Relaxed structures: Fm-3m Ni(100) on P2/c InNbO4(11-1)

8 cells of Ni(100) on 1 of InNbO4(11-1), with [010] along [101]; the film is strained by +1.6% and −2.7% in the plane and +0.6% along its normal. The learned potential PET-MAD placed the film on the substrate, for up to three pairs of terminations. DFT then relaxed up to 6 Å on each side of the interface, with the rest of the substrate held and the rest of the film rigid, and the same atoms of each slab alone.

The interface (12 In, 12 Nb, 56 Ni and 48 O atoms), relaxed in r2SCAN+rVV10:
128
Lattice="7.0076 0 0 3.2919 6.7915 0 0 0 43.2" pbc="T T F"
O 1.975 0.881 7.007
O 4.653 0.945 7.123
O 7.061 2.971 7.24
In 5.079 2.922 7.834
O 3.008 3.462 7.812
O 5.282 5.137 7.829
Nb 6.755 6.6 7.962
Nb 1.466 2.264 8.122
In 3.286 5.564 8.372
O 8.171 5.489 8.701
O 7.156 0.765 9.028
O 2.968 0.903 9.357
O 5.294 2.723 9.945
O 8.081 2.823 10.069
O 3.444 4.837 10.397
Nb 6.754 1.394 10.857
In 8.354 4.743 10.869
O 6.276 5.279 11.007
O 5.327 0.169 11.149
Nb 4.884 4.047 11.338
In 3.247 0.681 11.399
O 1.132 0.583 11.846
O 3.445 2.637 12.095
O 6.269 2.737 12.257
O 8.594 4.571 12.996
O 4.411 4.67 13.158
O 6.732 6.735 13.414
Nb 2.999 3.241 13.926
In 4.645 6.62 13.936
O 6.273 0.347 14.068
O 1.583 2.036 14.217
In 6.503 2.554 14.349
Nb 8.149 5.933 14.359
O 4.415 2.439 14.871
O 6.737 4.504 15.127
O 2.553 4.604 15.289
O 4.879 6.438 16.028
O 7.703 6.537 16.19
O 6.732 1.811 16.446
In 4.645 1.696 16.968
Nb 6.291 5.108 16.958
O 2.557 2.213 17.101
O 4.874 3.903 17.249
Nb 1.141 1.008 17.391
In 2.787 4.421 17.381
O 7.707 4.306 17.903
O 10.028 6.371 18.16
O 5.845 6.47 18.321
O 4.903 1.531 19.049
O 7.717 1.6 19.228
O 3.017 3.704 19.46
In 7.936 3.573 19.927
Nb 6.29 0.163 20.006
O 5.868 4.096 20.104
O 8.142 5.778 20.326
Nb 4.444 2.902 20.395
In 6.014 6.273 20.408
O 3.939 6.159 20.992
O 3.027 1.451 21.101
O 5.832 1.548 21.358
O 8.194 3.391 22.008
O 4.012 3.495 22.212
O 6.313 5.611 22.484
Nb 2.6 2.022 22.908
O 1.131 0.881 23.223
Nb 7.666 4.663 23.323
In 6.072 1.35 23.425
In 4.3 5.363 23.356
O 9.094 5.957 23.527
O 3.968 1.208 23.882
O 6.404 3.406 24.194
O 2.331 3.431 24.288
Ni 8.778 5.998 25.61
Ni 3.65 0.802 25.735
Ni 3.565 4.229 25.675
Ni 5.42 2.52 25.788
Ni 7.06 4.321 25.813
Ni 5.237 5.922 25.834
Ni 7.208 0.817 25.908
Ni 1.831 2.504 25.867
Ni 1.955 0.83 27.542
Ni 5.434 0.827 27.495
Ni 3.65 2.533 27.494
Ni 7.132 2.538 27.542
Ni 5.292 4.23 27.517
Ni 8.813 4.271 27.506
Ni 3.504 5.9 27.514
Ni 7.028 5.942 27.499
Ni 1.879 2.541 29.246
Ni 3.691 0.836 29.258
Ni 7.188 0.829 29.259
Ni 5.373 2.535 29.258
Ni 3.564 4.232 29.255
Ni 7.076 4.237 29.255
Ni 5.277 5.922 29.258
Ni 8.774 5.935 29.261
Ni 1.929 0.837 30.997
Ni 5.433 0.837 30.997
Ni 3.628 2.534 30.997
Ni 7.132 2.534 30.997
Ni 5.327 4.232 30.997
Ni 8.831 4.232 30.997
Ni 3.522 5.93 30.997
Ni 7.026 5.93 30.997
Ni 3.681 0.837 32.742
Ni 7.185 0.837 32.742
Ni 1.876 2.534 32.742
Ni 5.38 2.534 32.742
Ni 3.575 4.232 32.742
Ni 7.079 4.232 32.742
Ni 5.274 5.93 32.742
Ni 8.778 5.93 32.742
Ni 1.929 0.837 34.487
Ni 5.433 0.837 34.487
Ni 3.628 2.534 34.487
Ni 7.132 2.534 34.487
Ni 5.327 4.232 34.487
Ni 8.831 4.232 34.487
Ni 3.522 5.93 34.487
Ni 7.026 5.93 34.487
Ni 3.681 0.837 36.232
Ni 7.185 0.837 36.232
Ni 1.876 2.534 36.232
Ni 5.38 2.534 36.232
Ni 3.575 4.232 36.232
Ni 7.079 4.232 36.232
Ni 5.274 5.93 36.232
Ni 8.778 5.93 36.232

The slab of P2/c InNbO4(11-1) alone (12 In, 12 Nb and 48 O atoms), relaxed in r2SCAN+rVV10:
72
Lattice="7.0076 0 0 3.2919 6.7915 0 0 0 30.72" pbc="T T F"
O 1.975 0.881 6.71
O 4.653 0.945 6.826
O 7.061 2.971 6.943
In 5.079 2.922 7.538
O 3.008 3.462 7.516
O 5.282 5.137 7.532
Nb 6.755 6.6 7.666
Nb 1.466 2.264 7.826
In 3.286 5.564 8.076
O 8.171 5.489 8.405
O 7.156 0.765 8.732
O 2.968 0.903 9.06
O 5.294 2.723 9.649
O 8.081 2.823 9.773
O 3.444 4.837 10.101
Nb 6.754 1.394 10.56
In 8.354 4.743 10.572
O 6.276 5.279 10.711
O 5.327 0.169 10.853
Nb 4.884 4.047 11.041
In 3.247 0.681 11.102
O 1.132 0.583 11.55
O 3.445 2.637 11.799
O 6.269 2.737 11.961
O 8.594 4.571 12.699
O 4.411 4.67 12.861
O 6.732 6.735 13.118
Nb 2.999 3.241 13.629
In 4.645 6.62 13.64
O 6.273 0.347 13.772
O 1.583 2.036 13.92
In 6.503 2.554 14.052
Nb 8.149 5.933 14.063
O 4.415 2.439 14.574
O 6.737 4.504 14.831
O 2.553 4.604 14.993
O 4.879 6.438 15.731
O 7.703 6.537 15.893
O 6.732 1.811 16.15
In 4.645 1.696 16.672
Nb 6.291 5.108 16.661
O 2.557 2.213 16.804
O 4.874 3.903 16.952
Nb 1.141 1.008 17.095
In 2.787 4.421 17.084
O 7.707 4.306 17.606
O 10.028 6.371 17.863
O 5.845 6.47 18.025
O 4.874 1.514 18.767
O 7.695 1.609 18.914
O 3.005 3.671 19.18
In 7.897 3.569 19.625
Nb 6.261 0.204 19.682
O 5.817 4.076 19.869
O 8.163 5.764 20.016
Nb 4.385 2.855 20.167
In 6.081 6.288 20.16
O 3.981 6.197 20.628
O 3.054 1.431 20.945
O 5.856 1.53 21.075
O 8.175 3.346 21.673
O 3.992 3.486 21.994
O 6.265 5.55 22.316
In 4.142 5.484 22.651
Nb 2.663 1.997 22.889
Nb 7.686 4.445 23.07
O 1.135 0.803 23.2
In 6.063 1.337 23.186
O 9.151 5.916 23.184
O 4.075 1.287 23.77
O 6.48 3.314 23.897
O 2.154 3.379 24.018

The strained slab of Fm-3m Ni(100) alone (56 Ni atoms), relaxed in r2SCAN+rVV10:
56
Lattice="7.0076 0 0 3.2919 6.7915 0 0 0 24" pbc="T T F"
Ni 3.693 0.844 6.809
Ni 7.197 0.844 6.809
Ni 1.889 2.542 6.809
Ni 5.393 2.542 6.809
Ni 3.588 4.24 6.809
Ni 7.091 4.24 6.809
Ni 5.287 5.938 6.809
Ni 8.79 5.938 6.809
Ni 1.942 0.844 8.493
Ni 5.445 0.844 8.493
Ni 3.64 2.542 8.493
Ni 7.144 2.542 8.493
Ni 5.34 4.24 8.493
Ni 8.843 4.24 8.493
Ni 3.535 5.938 8.493
Ni 7.038 5.938 8.493
Ni 3.693 0.844 10.255
Ni 7.197 0.844 10.255
Ni 1.889 2.542 10.255
Ni 5.393 2.542 10.255
Ni 3.588 4.24 10.255
Ni 7.091 4.24 10.255
Ni 5.287 5.938 10.255
Ni 8.79 5.938 10.255
Ni 1.942 0.844 12
Ni 5.445 0.844 12
Ni 3.64 2.542 12
Ni 7.144 2.542 12
Ni 5.34 4.24 12
Ni 8.843 4.24 12
Ni 3.535 5.938 12
Ni 7.038 5.938 12
Ni 3.693 0.844 13.745
Ni 7.197 0.844 13.745
Ni 1.889 2.542 13.745
Ni 5.393 2.542 13.745
Ni 3.588 4.24 13.745
Ni 7.091 4.24 13.745
Ni 5.287 5.938 13.745
Ni 8.79 5.938 13.745
Ni 1.942 0.844 15.49
Ni 5.445 0.844 15.49
Ni 3.64 2.542 15.49
Ni 7.144 2.542 15.49
Ni 5.34 4.24 15.49
Ni 8.843 4.24 15.49
Ni 3.535 5.938 15.49
Ni 7.038 5.938 15.49
Ni 3.693 0.844 17.235
Ni 7.197 0.844 17.235
Ni 1.889 2.542 17.235
Ni 5.393 2.542 17.235
Ni 3.588 4.24 17.235
Ni 7.091 4.24 17.235
Ni 5.287 5.938 17.235
Ni 8.79 5.938 17.235
